Relaxed crystal structures

LuCo2SiC (Cmcm), relaxed in r2SCAN+rVV10:
{"group": "Cmcm", "cell": {"a": 3.609, "b": 10.319, "c": 6.592}, "sites": [["Lu", "4c", 0, 0.4506, 0.25], ["Co", "8f", 0, 0.1639, 0.0559], ["Si", "4c", 0, 0.7292, 0.25], ["C", "4a", 0, 0, 0]]}

LuCoC (P42/mmc), relaxed in r2SCAN+rVV10:
{"group": "P4_2/mmc", "cell": {"a": 3.592, "c": 6.564}, "sites": [["Lu", "2e", 0, 0, 0.25], ["Co", "2b", 0.5, 0.5, 0], ["C", "2c", 0, 0.5, 0]]}

LuCCl (C2/m), relaxed in r2SCAN+rVV10:
{"group": "C2/m", "cell": {"a": 6.644, "b": 3.594, "c": 9.281, "beta": 95.83}, "sites": [["Lu", "4i", 0.6434, 0, 0.1559], ["C", "4i", 0.9248, 0, 0.0428], ["Cl", "4i", 0.3207, 0, 0.3385]]}

LuCI (C2/m), relaxed in r2SCAN+rVV10:
{"group": "C2/m", "cell": {"a": 7.08, "b": 3.783, "c": 10.304, "beta": 93.98}, "sites": [["Lu", "4i", 0.6457, 0, 0.1288], ["C", "4i", 0.9221, 0, 0.0328], ["I", "4i", 0.3253, 0, 0.3291]]}

LuCBr (C2/m), relaxed in r2SCAN+rVV10:
{"group": "C2/m", "cell": {"a": 6.79, "b": 3.648, "c": 9.823, "beta": 99.22}, "sites": [["Lu", "4i", 0.4081, 0, 0.1449], ["C", "4i", 0.0898, 0, 0.0398], ["Br", "4i", 0.7986, 0, 0.3361]]}

Lu3C4I2 (C2/m), relaxed in r2SCAN+rVV10:
{"group": "C2/m", "cell": {"a": 7.15, "b": 3.713, "c": 13.247, "beta": 95.34}, "sites": [["Lu", "2a", 0, 0, 0], ["Lu", "4i", 0.7693, 0, 0.2106], ["C", "4i", 0.2993, 0, 0.0883], ["C", "4i", 0.469, 0, 0.1358], ["I", "4i", 0.1308, 0, 0.3668]]}

Lu2C2IBr (Cm), relaxed in r2SCAN+rVV10:
{"group": "Cm", "cell": {"a": 6.927, "b": 3.719, "c": 10.136, "beta": 99.49}, "sites": [["Lu", "2a", 0.4035, 0, 0.1366], ["Lu", "2a", 0.5955, 0, 0.8631], ["C", "2a", 0.089, 0, 0.0367], ["C", "2a", 0.9102, 0, 0.9631], ["Br", "2a", 0.796, 0, 0.3201], ["I", "2a", 0.205, 0, 0.6553]]}

Lu2C2Te (C2/m), relaxed in r2SCAN+rVV10:
{"group": "C2/m", "cell": {"a": 7.139, "b": 3.757, "c": 7.974, "beta": 121.78}, "sites": [["Lu", "4i", 0.4789, 0, 0.1932], ["C", "4i", 0.1099, 0, 0.0483], ["Te", "2c", 0, 0, 0.5]]}

LuYC2Br2 (Cm), relaxed in r2SCAN+rVV10:
{"group": "Cm", "cell": {"a": 6.879, "b": 3.704, "c": 9.892, "beta": 99.5}, "sites": [["Lu", "2a", 0.406, 0, 0.142], ["Y", "2a", 0.5885, 0, 0.8485], ["C", "2a", 0.0882, 0, 0.0398], ["C", "2a", 0.9107, 0, 0.9615], ["Br", "2a", 0.7977, 0, 0.3301], ["Br", "2a", 0.201, 0, 0.6543]]}

LuYC2OBr2 (Cm), no spin, relaxed in r2SCAN+rVV10:
{"group": "Cm", "cell": {"a": 6.52, "b": 3.809, "c": 12.453, "beta": 115.36}, "sites": [["Lu", "2a", 0.449, 0, 0.1336], ["Y", "2a", 0.6084, 0, 0.7393], ["C", "2a", 0.1918, 0, -0.0801], ["C", "2a", 1.0111, 0, 0.825], ["O", "2a", 0.7521, 0, 0.0971], ["Br", "2a", 0.2608, 0, 0.3088], ["Br", "2a", 0.1408, 0, 0.5741]]}
